Relaxed structures from a DFT study of an O vacancy holding one H in amorphous In-Zn oxide (In:Zn = 1:2)

They can include metastable forms and reference structures, such as a clean host or a free molecule. Learned potentials proposed many of the starting structures, and made any amorphous part.

A periodic cell (HIn24O83Zn48, charge +1), relaxed in r2SCAN:
156
Lattice="12.459 0 0 0 12.459 0 0 0 12.459" pbc="T T T"
O 5.819 1.408 0.023
Zn 1.745 4.038 0.12
Zn 3.514 6.746 0.131
In 12.331 6.8 0.129
O 8.118 12.099 0.176
Zn 12.024 1.968 0.348
In 5.406 3.559 0.262
Zn 1.632 10.829 0.292
Zn 8.364 2.156 0.397
O 10.234 3.026 0.632
Zn 2.918 1.588 0.721
Zn 4.806 9.446 0.735
O 8.269 6.875 0.791
Zn 8.213 9.027 0.812
O 7.394 3.844 0.972
In 9.288 4.958 0.982
Zn 11.53 9.438 1.04
In 10.014 12.198 1.101
O 5.258 11.294 1.214
O 11.281 5.538 1.344
O 12.425 11.111 1.263
O 1.325 2.554 1.352
O 2.919 9.845 1.422
Zn 6.73 0.17 1.522
In 6.196 6.753 1.489
O 9.68 10.074 1.511
O 6.452 8.813 1.727
O 0.277 8.05 1.861
O 11.484 0.992 2.014
O 3.939 7.033 2.014
O 8.693 1.291 2.191
Zn 2.216 8.252 2.31
O 4.975 3.75 2.423
O 3.522 1.068 2.543
In 3.718 11.443 2.679
In 10.338 2.639 2.774
Zn 6.957 4.096 2.936
Zn 3.718 5.228 2.867
O 1.745 5.002 3.028
Zn 12.18 5.232 2.982
O 9.084 4.488 3.118
In 0.11 11.98 3.135
O 6.847 6.067 3.335
In 1.508 2.846 3.383
Zn 9.281 10.056 3.396
O 6.396 0.496 3.495
Zn 11.643 8.182 3.644
Zn 6.313 9.265 3.578
O 11.961 3.465 3.831
Zn 8.727 6.471 3.801
O 10.044 11.83 3.801
In 4.912 2.096 3.896
O 2.046 11.375 3.997
O 9.604 8.182 4.077
O 12.054 10.039 4.146
O 4.736 10.381 4.154
In 8.403 0.613 4.27
O 2.137 8.178 4.286
O 0.693 1.108 4.472
O 12.111 6.507 4.495
O 7.659 10.295 4.537
Zn 1.797 6.227 4.599
O 3.025 2.767 4.831
O 3.906 5.658 4.767
Zn 3.892 8.668 4.842
O 9.678 2.211 4.894
O 6.645 3.381 4.901
Zn 5.744 6.158 4.964
Zn 1.335 9.86 5.032
Zn 8.617 3.833 5.083
O 5.742 8.103 5.056
Zn 2.508 0.519 5.16
Zn 11.003 11.151 5.355
In 5.995 11.622 5.399
O 4.595 0.766 5.592
O 8.939 5.687 5.637
In 11.711 2.059 5.716
Zn 8.644 9.035 5.75
Zn 3.371 4.317 6.037
O 7.705 0.193 6.238
In 10.976 5.953 6.16
O 1.776 5.592 6.521
O 11.452 0.062 6.645
O 10.052 10.051 6.645
O 11.406 3.957 6.652
Zn 6.141 3.945 6.805
O 6.11 5.922 6.904
O 3.534 8.565 6.856
O 1.047 9.688 6.949
O 2.572 12.274 7.054
In 5.647 8.384 7.152
O 5.377 10.617 7.198
O 0.826 2.194 7.312
In 1.678 7.606 7.287
O 7.799 8.258 7.29
Zn 0.804 4.164 7.364
O 11.926 7.392 7.408
Zn 0.712 0.081 7.545
O 4.374 3.446 7.513
Zn 3.228 10.461 7.453
In 4.055 1.336 7.558
In 8.041 6.177 7.627
Zn 11.655 9.371 7.572
Zn 7.631 1.551 7.655
O 7.866 3.578 7.926
In 9.689 11.683 7.946
Zn 10.014 3.516 8.035
O 9.912 5.519 8.188
O 9.369 1.172 8.438
O 5.946 1.035 8.648
Zn 6.238 11.533 8.668
H 1.331 4.343 9.027
Zn 11.166 6.685 9.115
O 8.061 10.959 9.148
O 5.794 8.454 9.232
Zn 7.987 9.003 9.156
O 11.164 10.595 9.153
O 1.657 7.71 9.329
O 2.998 1.794 9.386
O 0.728 0.276 9.52
In 0.669 2.369 9.484
O 9.756 8.031 9.506
O 3.121 10.631 9.467
O 11.027 2.949 9.564
In 3.928 3.612 9.81
O 7.342 6.149 9.8
O 3.642 5.636 9.862
Zn 1.717 9.425 9.985
In 7.856 4.104 10.11
Zn 2.582 12.428 10.125
Zn 1.705 6.001 10.195
Zn 4.682 9.708 10.249
Zn 9.936 1.439 10.298
In 5.366 6.725 10.367
Zn 6.376 1.504 10.55
O 5.876 3.503 10.524
Zn 10.982 9.248 10.493
O 12.157 5.959 10.582
O 5.714 11.34 10.636
Zn 12.02 11.703 10.641
O 8.226 2.178 10.9
Zn 11.224 4.24 11.028
In 8.884 7.136 11.199
Zn 7.634 11.011 11.162
O 9.42 5.063 11.265
O 7.864 9.041 11.343
O 0.529 10.093 11.27
O 0.405 3.135 11.427
O 4.378 8.317 11.648
O 10.93 0.453 11.665
O 3.448 3.2 12.009
O 10.827 8.213 12.08
Zn 4.734 12.247 12.061
O 2.768 12.383 12.087
O 5.316 5.767 12.337
O 1.811 5.971 12.264

A periodic cell (HIn24O83Zn48, charge +1), relaxed in HSE06:
156
Lattice="12.459 0 0 0 12.459 0 0 0 12.459" pbc="T T T"
O 5.816 1.413 0.018
Zn 1.736 4.022 0.106
Zn 3.523 6.727 0.123
In 12.322 6.798 0.142
O 8.109 12.091 0.174
In 5.405 3.559 0.259
Zn 1.662 10.833 0.29
Zn 12.011 1.956 0.35
Zn 8.35 2.177 0.402
O 10.226 3.024 0.647
Zn 2.923 1.586 0.725
O 8.278 6.862 0.792
Zn 8.234 9.008 0.822
Zn 4.812 9.42 0.752
O 7.384 3.859 0.97
In 9.291 4.95 0.982
Zn 11.55 9.461 1.04
In 9.983 12.21 1.101
O 5.26 11.276 1.22
O 11.279 5.531 1.337
O 0.017 11.113 1.277
O 1.321 2.539 1.355
O 2.933 9.838 1.432
Zn 6.72 0.164 1.521
In 6.206 6.745 1.482
O 9.689 10.093 1.514
O 6.462 8.791 1.739
O 0.271 8.049 1.863
O 11.458 0.969 2.017
O 3.943 7.019 2.001
O 8.681 1.295 2.188
Zn 2.212 8.249 2.311
O 4.97 3.732 2.415
O 3.542 1.041 2.532
In 3.724 11.429 2.681
In 10.331 2.626 2.77
Zn 6.945 4.099 2.934
Zn 3.715 5.22 2.869
O 1.738 4.993 3.038
Zn 12.169 5.233 2.988
O 9.086 4.489 3.105
In 0.122 11.984 3.129
O 6.842 6.07 3.326
In 1.484 2.85 3.377
Zn 9.272 10.072 3.399
O 6.392 0.503 3.491
Zn 11.634 8.197 3.65
Zn 6.306 9.261 3.59
O 11.947 3.455 3.813
Zn 8.723 6.476 3.798
O 10 11.844 3.82
In 4.902 2.083 3.879
O 2.049 11.388 3.991
O 9.597 8.195 4.072
O 12.038 10.07 4.149
O 4.735 10.385 4.161
In 8.385 0.639 4.271
O 2.14 8.18 4.286
O 0.675 1.111 4.463
O 12.098 6.512 4.494
O 7.645 10.288 4.547
Zn 1.798 6.226 4.599
O 3.013 2.756 4.8
O 3.91 5.647 4.761
O 9.681 2.216 4.883
O 6.656 3.374 4.886
Zn 3.889 8.672 4.858
Zn 5.743 6.161 4.97
Zn 1.323 9.866 5.013
Zn 8.623 3.846 5.056
O 5.735 8.101 5.075
Zn 2.507 0.534 5.151
Zn 10.979 11.188 5.359
In 5.989 11.635 5.392
O 4.595 0.777 5.586
O 8.954 5.696 5.631
In 11.701 2.06 5.712
Zn 8.645 9.053 5.759
Zn 3.38 4.301 6.02
O 7.666 0.223 6.208
In 10.975 5.964 6.155
O 1.786 5.603 6.524
O 11.397 3.968 6.633
O 11.456 0.08 6.653
O 10.064 10.058 6.654
Zn 6.165 3.926 6.801
O 6.138 5.889 6.893
O 3.541 8.573 6.866
O 1.06 9.67 6.933
O 2.58 12.297 7.053
In 5.651 8.427 7.151
O 5.383 10.631 7.194
O 0.801 2.213 7.311
Zn 0.793 4.178 7.345
In 1.692 7.609 7.288
O 7.793 8.255 7.291
O 11.936 7.38 7.401
Zn 0.721 0.122 7.546
O 4.386 3.434 7.497
Zn 3.223 10.475 7.46
In 4.077 1.336 7.555
In 8.038 6.187 7.616
Zn 11.674 9.362 7.552
Zn 7.659 1.524 7.668
O 7.892 3.556 7.947
Zn 10.016 3.559 8.033
In 9.727 11.639 7.999
O 9.902 5.547 8.17
O 9.361 1.095 8.478
O 5.951 1.029 8.651
Zn 6.258 11.533 8.673
H 1.321 4.321 9.036
Zn 11.165 6.69 9.108
O 5.782 8.436 9.221
Zn 7.981 8.978 9.169
O 11.197 10.572 9.164
O 8.069 10.927 9.153
O 1.655 7.717 9.318
O 3.014 1.806 9.369
O 0.728 0.306 9.525
In 0.652 2.388 9.477
O 9.757 8.023 9.533
O 3.117 10.634 9.468
O 11.014 2.955 9.552
In 3.929 3.61 9.81
O 7.337 6.148 9.798
O 3.648 5.626 9.878
Zn 1.713 9.43 9.982
In 7.842 4.112 10.11
Zn 2.583 12.446 10.12
Zn 1.707 6.027 10.213
Zn 4.679 9.698 10.245
Zn 9.927 1.45 10.311
In 5.366 6.721 10.364
Zn 6.38 1.519 10.549
O 5.869 3.511 10.522
Zn 10.989 9.235 10.508
O 12.149 5.972 10.59
O 5.714 11.322 10.633
Zn 12.038 11.711 10.646
O 8.221 2.202 10.903
Zn 11.223 4.252 11.014
In 8.883 7.124 11.207
Zn 7.623 10.984 11.169
O 9.406 5.06 11.267
O 0.538 10.1 11.277
O 0.39 3.127 11.422
O 7.868 9.017 11.358
O 4.385 8.306 11.643
O 10.921 0.441 11.673
O 3.453 3.207 12.012
O 10.837 8.214 12.1
Zn 4.753 12.232 12.069
O 2.788 12.387 12.076
O 5.335 5.768 12.335
O 1.8 5.972 12.272

A periodic cell (HIn24O83Zn48, charge -1), relaxed in r2SCAN:
156
Lattice="12.459 0 0 0 12.459 0 0 0 12.459" pbc="T T T"
Zn 3.488 6.732 0.071
O 8.111 12.112 0.138
In 5.369 3.558 0.229
Zn 1.686 4.073 0.248
In 12.279 6.836 0.179
Zn 8.244 2.117 0.324
Zn 1.629 10.834 0.31
Zn 11.953 2.006 0.361
O 10.12 3.009 0.638
Zn 2.895 1.556 0.748
Zn 4.797 9.461 0.69
O 8.247 6.886 0.779
Zn 8.207 9.026 0.8
O 7.348 3.844 0.95
In 9.225 4.947 0.966
Zn 11.507 9.476 1.068
In 9.992 12.216 1.055
O 5.25 11.297 1.17
O 12.424 11.128 1.281
O 1.279 2.475 1.383
O 11.195 5.582 1.381
O 2.918 9.83 1.432
Zn 6.708 0.168 1.499
In 6.163 6.76 1.456
O 9.644 10.104 1.527
O 6.434 8.816 1.714
O 0.269 8.081 1.882
O 11.427 0.993 2.009
O 3.91 6.993 1.981
O 8.644 1.261 2.168
Zn 2.232 8.221 2.291
O 4.973 3.72 2.424
O 3.554 1.045 2.544
In 3.727 11.433 2.67
In 10.271 2.64 2.756
Zn 3.706 5.185 2.828
Zn 6.923 4.098 2.928
O 1.716 4.977 2.973
Zn 12.134 5.219 2.985
O 9.026 4.485 3.114
In 0.087 12.003 3.145
O 6.809 6.079 3.311
In 1.469 2.826 3.387
Zn 9.304 10.055 3.416
O 6.394 0.453 3.486
Zn 11.656 8.187 3.65
Zn 6.313 9.229 3.574
O 11.92 3.452 3.791
Zn 8.685 6.482 3.778
O 10.084 11.818 3.822
In 4.918 2.073 3.897
O 2.055 11.409 4.005
O 9.615 8.171 4.084
O 4.747 10.365 4.141
In 8.415 0.586 4.226
O 12.067 10.037 4.16
O 2.149 8.168 4.269
O 0.653 1.105 4.486
O 12.103 6.502 4.478
O 7.665 10.248 4.534
Zn 1.814 6.208 4.551
O 3.893 5.565 4.732
O 2.994 2.697 4.807
O 9.645 2.208 4.869
O 6.629 3.375 4.904
Zn 3.887 8.684 4.853
Zn 5.704 6.127 4.958
Zn 1.363 9.872 5.003
Zn 8.596 3.839 5.091
O 5.726 8.074 5.05
Zn 2.513 0.565 5.195
Zn 11.053 11.174 5.384
In 6.033 11.603 5.389
O 4.64 0.737 5.585
O 8.885 5.711 5.613
In 11.676 2.084 5.717
Zn 8.678 9.036 5.772
Zn 3.311 4.242 6.038
In 10.919 6.022 6.133
O 7.806 0.142 6.188
O 1.78 5.595 6.438
O 11.273 3.991 6.541
O 11.512 0.082 6.668
O 10.084 10.065 6.655
Zn 6.08 3.922 6.826
O 6.067 5.908 6.9
O 3.538 8.555 6.86
O 1.114 9.689 6.924
In 5.65 8.386 7.145
O 2.592 12.346 7.097
O 5.402 10.609 7.187
O 0.785 2.343 7.297
O 11.916 7.464 7.337
In 1.68 7.572 7.269
O 7.807 8.237 7.284
Zn 0.642 4.293 7.365
Zn 7.809 1.599 7.529
O 4.33 3.361 7.472
Zn 3.135 10.464 7.456
Zn 0.754 0.32 7.616
In 4.257 1.245 7.608
In 8.007 6.134 7.616
Zn 11.725 9.437 7.572
O 7.888 3.656 7.891
In 9.745 11.714 7.952
Zn 10.061 3.601 8.066
O 9.935 5.61 8.156
O 9.5 1.231 8.385
O 6.235 1.003 8.463
Zn 6.321 11.52 8.639
H 0.646 5.056 8.793
Zn 11.215 6.766 9.069
Zn 8.015 8.994 9.138
O 8.136 10.945 9.138
O 5.79 8.415 9.218
O 11.239 10.651 9.151
O 1.525 7.737 9.306
O 9.792 8.092 9.53
O 3.104 10.574 9.461
O 0.85 0.47 9.586
In 0.802 2.636 9.616
O 11.078 3.017 9.578
O 3.961 1.307 9.712
O 7.317 6.149 9.77
In 3.589 3.489 9.888
O 3.538 5.631 9.91
Zn 1.695 9.422 10.008
In 7.726 4.089 10.104
Zn 2.659 12.41 10.139
Zn 1.603 6.017 10.184
Zn 4.693 9.686 10.218
Zn 9.926 1.535 10.284
In 5.303 6.651 10.299
Zn 6.105 1.561 10.38
O 5.708 3.567 10.47
Zn 11.023 9.306 10.52
O 5.734 11.306 10.592
Zn 12.097 11.816 10.594
O 12.037 6.094 10.664
O 8.138 2.172 10.818
Zn 11.145 4.345 11.02
Zn 7.636 11.014 11.136
In 8.882 7.148 11.177
O 9.327 5.065 11.254
O 7.849 9.041 11.335
O 0.508 10.147 11.27
O 10.922 0.49 11.633
O 0.251 3.319 11.595
O 4.358 8.315 11.633
Zn 4.752 12.276 11.998
O 10.79 8.286 12.122
O 2.77 12.343 12.138
O 3.378 3.207 12.158
O 5.301 5.768 12.313
O 1.751 6.004 12.29
O 5.844 1.426 12.455

A periodic cell (HIn24O83Zn48, charge -1), relaxed in HSE06:
156
Lattice="12.459 0 0 0 12.459 0 0 0 12.459" pbc="T T T"
Zn 3.5 6.709 0.059
O 8.094 12.086 0.141
In 5.371 3.561 0.225
Zn 1.668 4.056 0.234
In 12.271 6.83 0.197
Zn 8.223 2.141 0.325
Zn 1.665 10.841 0.309
Zn 11.939 1.985 0.367
O 10.106 3.005 0.651
Zn 4.803 9.434 0.71
Zn 2.904 1.555 0.758
O 8.259 6.875 0.774
Zn 8.233 9.008 0.802
O 7.337 3.861 0.952
In 9.226 4.94 0.967
Zn 11.534 9.499 1.067
In 9.954 12.226 1.053
O 5.249 11.28 1.176
O 0.025 11.128 1.299
O 1.28 2.457 1.392
O 11.191 5.574 1.38
O 2.933 9.822 1.444
Zn 6.698 0.16 1.5
In 6.178 6.754 1.451
O 9.659 10.12 1.526
O 6.45 8.797 1.724
O 0.264 8.077 1.888
O 11.399 0.967 2.009
O 3.914 6.981 1.966
O 8.628 1.261 2.159
Zn 2.231 8.213 2.291
O 4.968 3.705 2.42
O 3.578 1.015 2.536
In 3.733 11.418 2.675
In 10.262 2.627 2.75
Zn 3.704 5.179 2.83
Zn 6.912 4.101 2.93
O 1.708 4.971 2.989
Zn 12.124 5.22 2.994
O 9.03 4.486 3.104
In 0.094 12.006 3.14
O 6.806 6.085 3.304
In 1.447 2.831 3.383
Zn 9.294 10.07 3.414
O 6.39 0.459 3.483
Zn 6.307 9.227 3.585
Zn 11.645 8.197 3.656
O 11.907 3.44 3.772
Zn 8.685 6.484 3.778
O 10.045 11.832 3.836
In 4.909 2.06 3.883
O 2.057 11.416 4.001
O 9.606 8.185 4.079
O 4.747 10.367 4.148
In 8.397 0.609 4.222
O 12.048 10.066 4.163
O 2.153 8.171 4.268
O 0.635 1.105 4.471
O 12.087 6.507 4.482
O 7.655 10.246 4.539
Zn 1.816 6.209 4.555
O 3.897 5.563 4.727
O 2.985 2.69 4.772
O 9.65 2.208 4.852
O 6.644 3.365 4.886
Zn 3.885 8.686 4.872
Zn 5.703 6.133 4.963
Zn 1.348 9.872 4.984
Zn 8.608 3.849 5.07
O 5.722 8.076 5.071
Zn 2.512 0.572 5.186
Zn 11.024 11.211 5.386
In 6.027 11.616 5.383
O 4.635 0.743 5.578
O 8.899 5.721 5.609
In 11.671 2.087 5.708
Zn 8.676 9.055 5.779
Zn 3.317 4.231 6.019
In 10.917 6.027 6.133
O 7.767 0.171 6.156
O 1.79 5.608 6.444
O 11.253 3.997 6.517
O 11.514 0.099 6.674
O 10.091 10.076 6.665
Zn 6.104 3.907 6.813
O 6.095 5.88 6.888
O 3.541 8.562 6.873
O 1.124 9.675 6.91
In 5.655 8.428 7.146
O 2.596 12.368 7.098
O 5.422 10.619 7.18
O 0.763 2.364 7.268
O 11.925 7.457 7.326
In 1.689 7.571 7.277
O 7.804 8.234 7.287
O 4.347 3.35 7.433
Zn 0.631 4.304 7.35
Zn 7.832 1.57 7.547
Zn 3.107 10.473 7.463
Zn 0.759 0.365 7.62
In 4.268 1.255 7.599
In 8.005 6.14 7.607
Zn 11.737 9.425 7.553
O 7.912 3.638 7.909
In 9.79 11.679 8.002
Zn 10.068 3.639 8.066
O 9.925 5.633 8.139
O 9.494 1.164 8.422
O 6.234 1 8.458
Zn 6.344 11.524 8.638
H 0.555 5.101 8.771
Zn 11.236 6.747 9.063
Zn 8.037 8.974 9.142
O 8.149 10.92 9.141
O 5.776 8.398 9.207
O 11.272 10.627 9.162
O 1.513 7.739 9.302
O 3.098 10.575 9.462
O 0.85 0.5 9.595
In 0.808 2.663 9.623
O 11.077 3.021 9.566
O 9.809 8.072 9.552
O 3.97 1.323 9.693
O 7.316 6.145 9.766
In 3.558 3.495 9.91
O 3.551 5.641 9.944
Zn 1.694 9.421 10.011
In 7.71 4.093 10.1
Zn 2.668 12.428 10.13
Zn 1.607 6.03 10.203
Zn 4.691 9.676 10.21
Zn 9.92 1.549 10.295
In 5.312 6.653 10.301
Zn 6.082 1.582 10.368
O 5.694 3.579 10.472
Zn 11.036 9.288 10.533
O 5.733 11.292 10.585
Zn 12.115 11.823 10.601
O 12.035 6.094 10.684
O 8.132 2.195 10.82
Zn 11.142 4.345 11.016
Zn 7.625 10.987 11.135
In 8.889 7.13 11.179
O 9.314 5.059 11.256
O 7.866 9.016 11.337
O 0.524 10.157 11.28
O 10.906 0.47 11.639
O 0.226 3.299 11.607
O 4.364 8.31 11.63
Zn 4.773 12.262 12.006
O 10.808 8.289 12.142
O 2.794 12.35 12.127
O 3.384 3.216 12.174
O 5.326 5.773 12.313
O 1.742 6.005 12.307
O 5.842 1.433 12.451

A periodic cell (HIn24O83Zn48, charge +1), relaxed in r2SCAN:
156
Lattice="12.459 0 0 0 12.459 0 0 0 12.459" pbc="T T T"
O 5.83 1.42 0.004
Zn 1.753 4.044 0.126
In 5.392 3.574 0.242
In 12.362 6.744 0.186
Zn 3.545 6.781 0.168
O 8.114 12.087 0.17
Zn 1.624 10.832 0.275
Zn 12.13 1.857 0.361
Zn 8.275 2.119 0.389
O 10.163 3.007 0.603
Zn 2.97 1.586 0.707
Zn 4.794 9.458 0.719
O 8.265 6.901 0.788
Zn 8.183 9.042 0.796
O 7.368 3.839 0.986
In 9.218 4.987 1.023
Zn 11.535 9.404 1.031
In 10.01 12.18 1.094
O 12.411 11.094 1.246
O 5.243 11.297 1.192
O 1.348 2.514 1.328
O 11.271 5.457 1.313
O 2.904 9.836 1.411
Zn 6.717 0.143 1.517
In 6.193 6.76 1.506
O 9.69 10.043 1.476
O 6.437 8.823 1.715
O 0.275 8.026 1.88
O 11.48 0.984 1.998
O 3.948 7.034 2.045
O 8.695 1.28 2.174
Zn 2.215 8.262 2.334
O 4.957 3.738 2.411
O 3.537 1.059 2.528
In 3.713 11.437 2.67
In 10.326 2.627 2.752
Zn 6.926 4.078 2.95
Zn 3.711 5.208 2.863
O 1.737 4.983 2.993
Zn 12.167 5.206 2.975
O 9.085 4.474 3.119
In 0.11 11.955 3.12
O 6.841 6.053 3.341
In 1.508 2.822 3.363
Zn 9.295 10.022 3.369
O 6.401 0.475 3.48
Zn 6.307 9.258 3.573
Zn 11.65 8.163 3.666
O 11.956 3.439 3.801
Zn 8.711 6.464 3.818
O 10.058 11.802 3.757
In 4.91 2.079 3.889
O 2.048 11.367 3.986
O 9.61 8.162 4.069
O 12.063 10.018 4.137
O 4.734 10.372 4.141
In 8.41 0.577 4.244
O 2.134 8.164 4.304
O 0.682 1.087 4.433
O 12.121 6.472 4.479
O 7.671 10.282 4.509
Zn 1.799 6.2 4.594
O 3.016 2.743 4.816
O 3.878 5.636 4.766
O 9.669 2.184 4.861
O 6.64 3.368 4.889
Zn 3.89 8.671 4.853
Zn 5.714 6.153 4.961
Zn 1.343 9.868 5.034
Zn 8.613 3.803 5.084
O 5.741 8.097 5.053
Zn 2.489 0.523 5.164
Zn 11.011 11.139 5.333
In 6.004 11.609 5.384
O 4.608 0.749 5.577
O 8.934 5.661 5.629
In 11.694 2.028 5.683
Zn 8.643 9.025 5.736
Zn 3.354 4.285 6.039
In 10.975 5.916 6.136
O 7.729 0.168 6.219
O 11.457 0.044 6.629
O 11.368 3.915 6.631
O 1.764 5.571 6.551
O 10.05 10.042 6.617
Zn 6.133 3.946 6.794
O 6.102 5.93 6.898
O 3.541 8.558 6.87
O 1.052 9.69 6.943
O 2.567 12.27 7.038
O 0.839 2.18 7.233
In 5.658 8.366 7.155
O 5.394 10.605 7.182
Zn 0.793 4.117 7.317
O 11.914 7.398 7.339
In 1.665 7.611 7.256
O 7.819 8.243 7.287
Zn 3.248 10.471 7.424
In 4.093 1.31 7.545
O 4.381 3.433 7.492
Zn 11.656 9.38 7.545
Zn 0.715 0.122 7.567
Zn 7.641 1.556 7.612
In 8.042 6.156 7.604
O 7.858 3.588 7.904
In 9.694 11.687 7.9
Zn 10.027 3.494 8.056
O 9.912 5.5 8.18
O 9.382 1.183 8.393
O 5.994 1.023 8.618
Zn 6.264 11.523 8.649
Zn 11.163 6.686 9.031
Zn 8.036 9.002 9.137
O 11.187 10.623 9.12
O 8.091 10.959 9.133
O 5.825 8.482 9.23
O 1.537 7.812 9.3
O 3.118 1.743 9.381
O 3.149 10.674 9.443
O 0.736 0.393 9.538
In 0.713 2.503 9.475
O 9.833 8.048 9.51
O 10.994 2.931 9.616
In 3.896 3.641 9.762
O 3.728 5.7 9.785
O 7.39 6.172 9.79
Zn 1.705 9.54 9.911
Zn 2.594 0.006 10.122
In 7.838 4.112 10.083
Zn 1.943 6.232 10.234
Zn 4.688 9.724 10.229
Zn 9.894 1.362 10.258
H 12.369 4.975 10.417
O 12.303 5.947 10.442
In 5.437 6.761 10.384
Zn 6.35 1.526 10.51
O 5.854 3.528 10.504
Zn 11.099 9.249 10.473
O 5.736 11.341 10.621
Zn 12.019 11.761 10.587
O 8.218 2.184 10.88
Zn 7.65 11.01 11.137
In 8.941 7.151 11.197
O 0.505 10.133 11.233
O 9.397 5.067 11.293
O 7.903 9.038 11.319
Zn 10.868 3.779 11.367
O 0.325 3.248 11.477
O 4.379 8.328 11.634
O 10.931 0.469 11.668
O 3.436 3.22 11.993
O 10.919 8.136 12.038
Zn 4.744 12.251 12.029
O 2.77 12.375 12.085
O 5.323 5.787 12.34
O 1.839 6.003 12.25

A periodic cell (HIn24O83Zn48, charge +1), relaxed in HSE06:
156
Lattice="12.459 0 0 0 12.459 0 0 0 12.459" pbc="T T T"
In 5.367 3.579 0.221
Zn 1.732 4.042 0.183
Zn 3.543 6.769 0.151
In 12.338 6.757 0.213
O 8.094 12.079 0.152
Zn 1.658 10.827 0.266
Zn 12.115 1.837 0.381
Zn 8.207 2.142 0.387
O 10.088 3.02 0.633
Zn 2.982 1.565 0.702
Zn 4.79 9.433 0.719
O 8.258 6.907 0.795
Zn 8.182 9.04 0.81
O 7.325 3.867 0.986
In 9.178 4.996 1.041
Zn 11.536 9.428 1.057
In 9.965 12.198 1.068
O 0.002 11.087 1.248
O 5.237 11.274 1.176
O 1.358 2.461 1.343
O 11.233 5.475 1.315
O 2.913 9.815 1.424
Zn 6.696 0.123 1.509
In 6.186 6.752 1.499
O 9.681 10.073 1.484
O 6.429 8.801 1.725
O 0.26 8.024 1.899
O 11.427 0.958 1.983
O 3.94 7.003 2.029
O 8.664 1.271 2.163
Zn 2.209 8.248 2.343
O 4.938 3.715 2.394
O 3.597 1.01 2.488
In 10.292 2.612 2.741
In 3.719 11.412 2.675
Zn 3.697 5.185 2.861
Zn 6.889 4.086 2.952
O 1.712 4.965 2.982
Zn 12.135 5.21 2.978
O 9.063 4.474 3.115
In 0.116 11.943 3.096
O 6.825 6.062 3.336
In 1.47 2.819 3.354
Zn 9.297 10.041 3.384
O 6.406 0.462 3.472
Zn 6.305 9.238 3.588
Zn 11.639 8.167 3.696
O 11.924 3.432 3.769
Zn 8.698 6.467 3.838
O 10.039 11.812 3.785
In 4.905 2.042 3.855
O 2.059 11.379 3.99
O 9.604 8.172 4.071
O 12.053 10.039 4.144
O 4.741 10.363 4.144
In 8.406 0.59 4.233
O 2.139 8.148 4.309
O 0.645 1.073 4.352
O 12.105 6.463 4.491
O 7.662 10.261 4.52
Zn 1.792 6.177 4.596
O 3.018 2.704 4.739
O 9.67 2.191 4.844
O 3.865 5.594 4.761
O 6.638 3.364 4.881
Zn 3.887 8.675 4.872
Zn 5.688 6.143 4.969
Zn 1.344 9.87 5.011
Zn 8.604 3.81 5.063
O 5.731 8.081 5.07
Zn 2.446 0.572 5.185
Zn 11.02 11.191 5.347
In 6.014 11.61 5.372
O 4.634 0.749 5.565
In 11.704 2.047 5.642
O 8.969 5.659 5.632
Zn 8.664 9.048 5.755
Zn 3.334 4.219 6.005
O 7.729 0.178 6.174
In 11.001 5.891 6.16
O 1.754 5.555 6.548
O 11.488 0.078 6.645
O 10.084 10.056 6.63
O 11.379 3.908 6.668
Zn 6.131 3.924 6.803
O 6.124 5.894 6.885
O 3.555 8.552 6.878
O 1.089 9.636 6.92
O 0.945 2.191 6.95
O 2.592 12.287 7.049
In 5.67 8.404 7.149
O 5.418 10.611 7.173
O 11.93 7.384 7.344
In 1.692 7.58 7.253
O 7.822 8.232 7.285
Zn 0.839 4.062 7.372
Zn 3.213 10.469 7.432
In 4.189 1.264 7.538
O 4.366 3.397 7.467
Zn 11.701 9.378 7.52
Zn 0.76 0.312 7.586
Zn 7.727 1.54 7.587
In 8.039 6.149 7.587
O 7.882 3.589 7.919
In 9.773 11.671 7.942
Zn 10.033 3.53 8.078
O 9.902 5.534 8.179
O 9.43 1.146 8.413
O 6.107 1.006 8.569
Zn 6.324 11.517 8.633
Zn 11.151 6.714 9.032
Zn 8.052 8.985 9.134
O 11.256 10.631 9.124
O 8.14 10.934 9.129
O 5.804 8.448 9.215
O 1.575 7.773 9.287
O 3.124 10.651 9.442
O 3.503 1.581 9.466
O 0.767 0.585 9.565
In 0.656 2.707 9.59
O 9.843 8.069 9.554
O 10.95 2.972 9.669
In 3.841 3.592 9.752
O 3.711 5.649 9.813
O 7.372 6.177 9.779
Zn 1.697 9.5 9.908
Zn 2.598 0.013 10.107
In 7.799 4.128 10.083
Zn 4.683 9.71 10.204
Zn 9.866 1.383 10.283
Zn 1.921 6.197 10.25
In 5.412 6.734 10.362
Zn 6.304 1.562 10.459
O 5.819 3.558 10.491
H 12.302 5.031 10.479
O 12.261 5.997 10.483
Zn 11.114 9.28 10.501
Zn 12.086 11.826 10.546
O 5.737 11.319 10.591
O 8.19 2.217 10.873
Zn 7.635 10.989 11.125
In 8.927 7.159 11.208
O 0.527 10.177 11.21
O 9.338 5.09 11.312
O 7.895 9.024 11.334
Zn 10.795 3.805 11.427
O 0.23 3.307 11.603
O 4.37 8.315 11.617
O 10.928 0.457 11.658
O 3.406 3.232 12.004
Zn 4.765 12.24 12.011
O 10.931 8.168 12.064
O 2.789 12.361 12.076
O 5.329 5.794 12.331
O 1.81 6.013 12.269
O 5.826 1.433 12.436
